Relaxed structures: Pnma CaTiO3(010) on F-43m AlP(100)

1 cell of CaTiO3(010) on 2 of AlP(100), with [100] along [001]; the film is strained by +1.9% and +0.4% in the plane and −0.5% along its normal. The learned potential PET-MAD placed the film on the substrate, for up to three pairs of terminations. DFT then relaxed up to 6 Å on each side of the interface, with the rest of the substrate held and the rest of the film rigid, and the same atoms of each slab alone.

The interface (14 Al, 10 Ca, 30 O, 14 P and 10 Ti atoms), relaxed in r2SCAN+rVV10:
78
Lattice="3.8633 3.8633 0 -3.8633 3.8633 0 0 0 50.4" pbc="T T F"
P -1.929 3.616 7.237
P 1.932 4.116 7.237
Al -1.928 5.798 7.265
Al -3.862 3.863 8.645
Al 0 3.86 8.647
P 0.017 1.929 10.038
P -0.017 5.794 10.035
Al -1.929 5.796 11.412
Al 1.932 5.794 11.388
P -1.932 3.863 12.765
P 1.932 3.863 12.765
Al 0 0 14.13
Al 0 3.863 14.13
P 0 1.932 15.496
P 0 5.795 15.496
Al -1.932 1.932 16.862
Al 1.932 1.932 16.862
P -1.932 3.863 18.228
P 1.932 3.863 18.228
Al -0.001 3.88 19.594
Al 0 7.7 19.6
P -0.028 1.931 20.923
P 0.024 5.785 21.004
Al 1.879 1.949 22.284
Al -1.874 1.938 22.398
P 2.05 3.796 23.707
P -2.075 3.937 23.693
Al 0.002 4.347 24.703
O 1.017 5.414 25.849
O -0.24 3.134 26.032
Ti -2.203 3.292 26.163
Ti 1.92 3.311 26.26
O -1.849 5.386 26.486
O 3.666 3.753 26.593
Ca 0.015 1.651 28.077
O -1.937 3.012 28.062
O 1.427 3.696 28.078
Ca -0.065 5.432 28.097
O -1.846 5.374 29.646
O 3.67 3.736 29.685
Ti -2.106 3.362 29.972
Ti 1.805 3.387 29.954
O -0.201 3.154 30.237
O 1.444 5.37 30.285
Ca -0.357 1.364 31.85
O 2.116 3.193 31.85
O -2.339 3.788 31.85
Ca -0.307 5.178 31.85
O -0.186 3.13 33.444
O 1.456 5.354 33.443
Ti -2.117 3.422 33.746
Ti 1.747 3.422 33.746
O 3.679 3.716 34.046
O -1.828 5.356 34.048
Ca -0.013 1.617 35.641
O -1.895 3.057 35.641
O 1.377 3.652 35.641
Ca -0.065 5.528 35.64
O 3.679 3.715 37.235
O -1.828 5.355 37.234
Ti -2.118 3.421 37.537
Ti 1.746 3.421 37.537
O -0.186 3.13 37.838
O 1.456 5.354 37.841
Ca -0.334 1.363 39.376
O 2.104 3.197 39.411
O -2.342 3.783 39.41
Ca -0.311 5.2 39.377
O -0.209 3.085 41.037
O 1.407 5.333 41.038
Ti -2.063 3.472 41.362
Ti 1.803 3.472 41.363
O 3.669 3.743 41.607
O -1.798 5.347 41.606
Ca -0.071 1.756 42.962
Ca 0.081 5.46 42.96
O -1.957 3.055 43.191
O 1.377 3.583 43.191

The strained slab of Pnma CaTiO3(010) alone (10 Ca, 30 O and 10 Ti atoms), relaxed in r2SCAN+rVV10:
50
Lattice="3.8633 3.8633 0 -3.8633 3.8633 0 0 0 30.72" pbc="T T F"
O -0.217 3.199 6.739
O 1.528 5.315 6.737
Ti -1.989 3.402 7.075
Ti 1.734 3.544 7.075
O -2.026 5.279 7.24
O -0.253 7.369 7.241
Ca -0.037 1.518 8.708
Ca -0.152 5.494 8.707
O -1.859 3.043 8.869
O 1.375 3.674 8.869
O 3.697 3.703 10.437
O -1.83 5.365 10.435
Ti -2.209 3.348 10.777
Ti 1.68 3.322 10.777
O -0.165 3.15 11.089
O 1.482 5.367 11.091
Ca -0.367 1.351 12.639
O 2.106 3.18 12.639
O -2.349 3.775 12.64
Ca -0.317 5.165 12.64
O -0.196 3.117 14.233
O 1.446 5.341 14.232
Ti -2.127 3.409 14.535
Ti 1.737 3.409 14.535
O 3.669 3.703 14.835
O -1.838 5.343 14.837
Ca -0.023 1.604 16.43
O -1.905 3.044 16.43
O 1.367 3.639 16.43
Ca -0.074 5.515 16.43
O 3.669 3.702 18.024
O -1.837 5.343 18.024
Ti -2.127 3.409 18.326
Ti 1.736 3.409 18.326
O -0.195 3.117 18.628
O 1.446 5.341 18.63
Ca -0.344 1.35 20.166
O 2.095 3.184 20.2
O -2.352 3.77 20.199
Ca -0.321 5.187 20.166
O -0.218 3.072 21.826
O 1.397 5.32 21.828
Ti -2.073 3.459 22.151
Ti 1.794 3.459 22.152
O 3.66 3.73 22.396
O -1.808 5.334 22.396
Ca 0.072 5.447 23.75
Ca -0.081 1.743 23.751
O -1.966 3.042 23.981
O 1.367 3.571 23.98

The interface (14 Al, 10 Ca, 30 O, 14 P and 10 Ti atoms), relaxed in r2SCAN+rVV10:
78
Lattice="3.8633 3.8633 0 -3.8633 3.8633 0 0 0 50.4" pbc="T T F"
P -1.929 3.616 7.067
P 1.932 4.116 7.068
Al -1.928 5.798 7.096
Al -3.862 3.863 8.476
Al 0 3.86 8.478
P 0.017 1.929 9.868
P -0.017 5.794 9.866
Al -1.929 5.796 11.243
Al 1.932 5.794 11.218
P -1.932 3.863 12.595
P 1.932 3.863 12.595
Al 0 0 13.961
Al 0 3.863 13.961
P 0 1.932 15.327
P 0 5.795 15.327
Al -1.932 1.932 16.693
Al 1.932 1.932 16.693
P -1.932 3.863 18.059
P 1.932 3.863 18.059
Al 0.001 0.023 19.429
Al -0.001 3.85 19.424
P -0.01 1.942 20.827
P 0.013 5.796 20.758
Al -1.884 5.775 22.139
Al 1.885 5.78 22.188
P -2.117 3.89 23.543
P 2.109 3.829 23.572
Al -0.011 3.48 24.28
O -0.165 3.007 25.975
Ca 2.19 5 26.245
Ca -1.749 5.06 26.224
O 0.249 6.188 26.202
O 0.374 0.895 27.668
O 1.999 3.155 27.708
Ti 0.131 6.733 27.91
Ti 0.108 2.906 28.035
O -1.826 2.514 28.255
O -0.251 4.71 28.321
O 0.464 2.579 29.874
Ca -1.974 4.577 29.926
Ca 1.891 4.635 29.909
O -0.12 7.043 29.907
O -1.834 2.525 31.472
O -0.192 4.749 31.471
Ti 0.099 2.817 31.773
Ti 0.098 6.681 31.773
O 0.387 0.888 32.076
O 2.031 3.111 32.074
O -0.271 3.048 33.669
Ca -1.712 4.923 33.668
Ca 2.202 4.875 33.668
O 0.32 6.315 33.669
O 0.388 0.887 35.262
O 2.031 3.111 35.263
Ti 0.098 2.817 35.564
Ti 0.098 6.68 35.565
O -1.833 2.525 35.866
O -0.192 4.749 35.868
O 0.468 2.588 37.46
Ca -1.955 4.573 37.46
Ca 1.858 4.622 37.46
O -0.124 7.047 37.46
O -1.804 2.554 39.013
O -0.162 4.777 39.011
Ti 0.045 2.727 39.315
Ti 0.016 6.619 39.315
O 0.4 0.911 39.655
O 2.058 3.118 39.651
O -0.266 3.072 41.224
O 0.353 6.309 41.224
Ca 2.19 4.794 41.378
Ca -1.784 4.906 41.381
O 0.209 0.822 42.858
O 1.971 2.924 42.858
Ti 0.096 2.954 43.017
Ti 0.237 6.675 43.017
O -1.857 2.593 43.353
O -0.123 4.723 43.357

The strained slab of Pnma CaTiO3(010) alone (10 Ca, 30 O and 10 Ti atoms), relaxed in r2SCAN+rVV10:
50
Lattice="3.8633 3.8633 0 -3.8633 3.8633 0 0 0 30.24" pbc="T T F"
O -0.274 2.995 6.498
O 0.268 6.317 6.498
Ca -1.557 4.873 6.726
Ca 2.149 5.033 6.726
O 0.435 0.892 8.08
O 2.028 3.163 8.08
Ti 0.159 2.882 8.329
Ti 0.157 6.745 8.33
O -1.852 2.485 8.659
O -0.243 4.739 8.659
O 0.462 2.6 10.272
Ca -1.96 4.6 10.319
Ca 1.874 4.631 10.32
O -0.127 7.054 10.272
O -1.831 2.536 11.853
O -0.19 4.76 11.852
Ti 0.102 2.829 12.155
Ti 0.101 6.692 12.155
O 0.39 0.899 12.457
O 2.033 3.122 12.455
Ca -1.71 4.934 14.049
Ca 2.204 4.886 14.05
O -0.269 3.059 14.05
O 0.323 6.327 14.05
O 0.39 0.899 15.643
O 2.033 3.122 15.644
Ti 0.101 2.828 15.946
Ti 0.1 6.691 15.946
O -1.831 2.536 16.247
O -0.19 4.76 16.25
O 0.47 2.599 17.841
Ca -1.953 4.584 17.841
Ca 1.861 4.634 17.841
O -0.121 7.058 17.842
O -1.802 2.565 19.395
O -0.16 4.788 19.393
Ti 0.047 2.738 19.696
Ti 0.018 6.63 19.696
O 0.402 0.922 20.036
O 2.06 3.129 20.033
O -0.264 3.083 21.606
O 0.355 6.321 21.606
Ca 2.192 4.805 21.76
Ca -1.782 4.917 21.762
O 0.211 0.833 23.239
O 1.973 2.935 23.239
Ti 0.098 2.965 23.399
Ti 0.239 6.686 23.399
O -1.854 2.604 23.734
O -0.12 4.734 23.738

The interface (14 Al, 10 Ca, 30 O, 14 P and 10 Ti atoms), relaxed in r2SCAN+rVV10:
78
Lattice="3.8633 3.8633 0 -3.8633 3.8633 0 0 0 50.4" pbc="T T F"
P -1.93 3.85 6.677
Al -3.37 3.862 8.369
Al -0.495 3.865 8.373
P 0.002 1.931 9.641
P -0.004 5.797 9.644
Al 1.932 1.963 11.024
Al 1.933 5.763 11.02
P -1.931 3.861 12.361
P 1.931 3.864 12.4
Al 0 0 13.741
Al 0 3.863 13.741
P 0 1.932 15.107
P 0 5.795 15.107
Al -1.932 1.932 16.473
Al 1.932 1.932 16.473
P -1.932 3.863 17.839
P 1.932 3.863 17.839
Al 0 0 19.205
Al 0 3.863 19.205
P -0.005 1.943 20.534
P 0.001 5.781 20.602
Al -1.884 1.902 21.939
Al 1.881 1.962 21.927
P -2.046 3.867 23.243
P 2.057 3.854 23.364
Al -0.039 4.136 24.386
Al 0.141 7.469 24.991
P -0.153 2.093 25.506
O -0.107 5.566 25.538
O -2.602 3.647 26.458
Ti -1.907 5.611 26.76
Ti 1.685 5.573 26.784
O 2.096 3.646 26.878
O -0.144 2.086 27.239
O -1.694 5.197 28.553
O 1.378 5.754 28.601
Ca -3.807 3.853 28.676
Ca 0.099 3.734 28.883
O -0.06 1.908 30.222
O 2.132 3.603 30.206
Ti 1.87 5.54 30.584
Ti -1.985 5.551 30.58
O -2.233 3.611 30.785
O -0.056 5.262 30.853
O 1.65 2.048 32.432
Ca -0.232 3.487 32.431
O 2.241 5.316 32.431
Ca -0.182 7.3 32.432
O -2.283 3.613 34.024
O -0.061 5.253 34.025
Ti -1.992 5.545 34.327
Ti 1.872 5.545 34.327
O -0.059 1.975 34.627
O 2.16 3.615 34.63
Ca 0.112 3.74 36.222
O -1.77 5.18 36.223
O 1.502 5.775 36.222
Ca 0.061 7.651 36.222
O -0.059 1.975 37.816
O 2.161 3.615 37.816
Ti -1.992 5.544 38.118
Ti 1.871 5.544 38.118
O -2.282 3.613 38.422
O -0.06 5.253 38.42
O 1.647 2.042 39.991
Ca -0.209 3.486 39.958
O 2.23 5.32 39.992
Ca -0.186 7.323 39.958
O -2.331 3.592 41.62
O -0.083 5.208 41.618
Ti -1.938 5.594 41.943
Ti 1.929 5.595 41.944
O -0.069 2.003 42.188
O 2.19 3.607 42.188
Ca -3.657 3.719 43.542
Ca 0.054 3.879 43.543
O -1.831 5.178 43.773
O 1.502 5.706 43.772
